Relaxed crystal structures

RbRhP (P4/nmm), relaxed in vdW-DF3-opt2:
{"group": "P4/nmm", "origin": 2, "cell": {"a": 3.934, "c": 10.812}, "sites": [["Rb", "2c", 0.25, 0.25, 0.2989], ["Rh", "2a", 0.75, 0.25, 0], ["P", "2c", 0.25, 0.25, 0.8814]]}

RbIrP (P4/nmm), relaxed in vdW-DF3-opt2:
{"group": "P4/nmm", "origin": 2, "cell": {"a": 3.959, "c": 10.747}, "sites": [["Rb", "2c", 0.25, 0.25, 0.3], ["Ir", "2a", 0.75, 0.25, 0], ["P", "2c", 0.25, 0.25, 0.8797]]}

RbKNa (P4/nmm), relaxed in vdW-DF3-opt2:
{"group": "P4/nmm", "origin": 2, "cell": {"a": 4.87, "c": 16.613}, "sites": [["Rb", "2c", 0.25, 0.25, 0.3952], ["Na", "2a", 0.75, 0.25, 0], ["K", "2c", 0.25, 0.25, 0.801]]}

RbPtSi (P4/nmm), relaxed in vdW-DF3-opt2:
{"group": "P4/nmm", "origin": 2, "cell": {"a": 4.216, "c": 10.712}, "sites": [["Rb", "2c", 0.25, 0.25, 0.2907], ["Pt", "2a", 0.75, 0.25, 0], ["Si", "2c", 0.25, 0.25, 0.8866]]}

RbRuP (P4/nmm), relaxed in vdW-DF3-opt2:
{"group": "P4/nmm", "origin": 2, "cell": {"a": 4.041, "c": 10.585}, "sites": [["Rb", "2c", 0.25, 0.25, 0.2869], ["Ru", "2a", 0.75, 0.25, 0], ["P", "2c", 0.25, 0.25, 0.8914]]}

RbRhAs (P4/nmm), relaxed in vdW-DF3-opt2:
{"group": "P4/nmm", "origin": 2, "cell": {"a": 4.031, "c": 10.88}, "sites": [["Rb", "2c", 0.25, 0.25, 0.3037], ["Rh", "2a", 0.75, 0.25, 0], ["As", "2c", 0.25, 0.25, 0.8724]]}

RbAgAu (P4/nmm), relaxed in vdW-DF3-opt2:
{"group": "P4/nmm", "origin": 2, "cell": {"a": 5.015, "c": 7.107}, "sites": [["Rb", "2c", 0.25, 0.25, 0.3439], ["Ag", "2a", 0.75, 0.25, 0], ["Au", "2c", 0.25, 0.25, 0.8355]]}

RbIrSi (P4/nmm), relaxed in vdW-DF3-opt2:
{"group": "P4/nmm", "origin": 2, "cell": {"a": 4.121, "c": 10.118}, "sites": [["Rb", "2c", 0.25, 0.25, 0.3033], ["Ir", "2a", 0.75, 0.25, 0], ["Si", "2c", 0.25, 0.25, 0.8812]]}

RbIrGe (P4/nmm), relaxed in vdW-DF3-opt2:
{"group": "P4/nmm", "origin": 2, "cell": {"a": 4.221, "c": 8.566}, "sites": [["Rb", "2c", 0.25, 0.25, 0.3384], ["Ir", "2a", 0.75, 0.25, 0], ["Ge", "2c", 0.25, 0.25, 0.8482]]}

RbNa2 (P4/nmm), relaxed in vdW-DF3-opt2:
{"group": "P4/nmm", "origin": 2, "cell": {"a": 5.673, "c": 9.782}, "sites": [["Rb", "2c", 0.25, 0.25, 0.3441], ["Na", "2a", 0.75, 0.25, 0], ["Na", "2c", 0.25, 0.25, 0.7802]]}

RbPdP (P4/nmm), relaxed in vdW-DF3-opt2:
{"group": "P4/nmm", "origin": 2, "cell": {"a": 4.194, "c": 10.266}, "sites": [["Rb", "2c", 0.25, 0.25, 0.2905], ["Pd", "2a", 0.75, 0.25, 0], ["P", "2c", 0.25, 0.25, 0.8845]]}
